Relaxed crystal structures

Be2Ge2AsP3 (C2), relaxed in r2SCANh:
{"group": "C2", "cell": {"a": 11.711, "b": 5.229, "c": 5.233, "beta": 116.49}, "sites": [["Be", "4c", 0.1281, 0, 0.8701], ["Ge", "4c", 0.1265, 0.5128, 0.3815], ["As", "2a", 0, 0.2272, 0], ["P", "2b", 0, 0.7826, 0.5], ["P", "4c", 0.2499, 0.257, 0.7731]]}

Be2SnGeP4 (I-4), relaxed in r2SCANh:
{"group": "I-4", "cell": {"a": 5.29, "c": 10.626}, "sites": [["Be", "2a", 0, 0, 0], ["Be", "2c", 0, 0.5, 0.25], ["Sn", "2b", 0, 0, 0.5], ["Ge", "2d", 0, 0.5, 0.75], ["P", "8g", 0.2131, 0.235, 0.1302]]}

MgCdGe2P4 (I-4), relaxed in r2SCANh:
{"group": "I-4", "cell": {"a": 5.751, "c": 10.695}, "sites": [["Mg", "2a", 0, 0, 0], ["Cd", "2c", 0, 0.5, 0.25], ["Ge", "2b", 0, 0, 0.5], ["Ge", "2d", 0, 0.5, 0.75], ["P", "8g", 0.2175, 0.253, 0.6233]]}

Hg2Ge2AsP3 (C2), relaxed in r2SCANh:
{"group": "C2", "cell": {"a": 12.384, "b": 5.754, "c": 5.785, "beta": 117.34}, "sites": [["Hg", "4c", 0.13, 0, 0.8686], ["Ge", "4c", 0.1263, 0.4859, 0.3802], ["As", "2a", 0, 0.716, 0], ["P", "2b", 0, 0.2705, 0.5], ["P", "4c", 0.2494, 0.237, 0.2823]]}

ZnGeAsP (I212121), relaxed in r2SCANh:
{"group": "I2_12_12_1", "cell": {"a": 5.532, "b": 5.572, "c": 10.941}, "sites": [["Zn", "4c", 0, 0.25, 0.117], ["Ge", "4c", 0, 0.25, 0.6223], ["As", "4a", 0.7517, 0, 0.25], ["P", "4b", 0.25, 0.9906, 0]]}

CdZnGe2P4 (I-4), relaxed in r2SCANh:
{"group": "I-4", "cell": {"a": 5.592, "c": 10.781}, "sites": [["Cd", "2a", 0, 0, 0], ["Zn", "2c", 0, 0.5, 0.25], ["Ge", "2b", 0, 0, 0.5], ["Ge", "2d", 0, 0.5, 0.75], ["P", "8g", 0.2301, 0.2384, 0.6301]]}
